Computed properties of HgVS3 (P3m1)

HgVS3 was built from InVTe3 (P3m1; itself a randomly generated crystal) by replacing Te by S, then replacing In by Hg.

VASP relaxed the cell in PBE+D3(BJ), with PBE PAW potentials (S, V_sv, Hg), a 500 eV cutoff, Gaussian smearing of 0.1 eV.

Computing times, on virtual CPUs of a shared server
Method | k-points | One run
PBE+D3(BJ) (VASP) | 13×13×5 | 6.3 min on 1 CPU
One run is the wall time to compute the 5-atom cell from scratch, at fixed geometry with those k-points, plus any analysis of its bands, orbitals and charges, which differs between methods.

A machine-learned potential finds that this structure, once disturbed, distorts and gains at least 17 meV per atom. The density of states is a broadened average over interpolated bands, and can be 20% or more from the value at the Fermi level itself. The formation energy's elemental references include the S8 molecule. Bulk HgVS3 was computed with parallel spins. At its relaxed geometry under PBE+D3(BJ), the lower of two antiparallel starts ends within 15 meV per magnetic atom, so the true order is left open.

The crystal is trigonal (P3m1). Its primitive cell in extended XYZ format, in Å:
5
Lattice="3.4878 0 0 -1.7439 3.0205 0 0 0 9.422" pbc="T T T"
V 0 0 1.652
Hg 1.744 1.007 5.49
S 0 2.014 0.4
S 1.744 1.007 3.024
S 0 0 7.031

Property | PBE+D3(BJ)
Formation energy (eV/atom) | −0.408
Spin moment per atom (μB) | 0.29
Volume per atom (Å³) | 19.85
Density of states at E_F (states/eV per atom) | 0.69

It has no band gap in PBE+D3(BJ), and the states at the Fermi level are mainly V d and S p.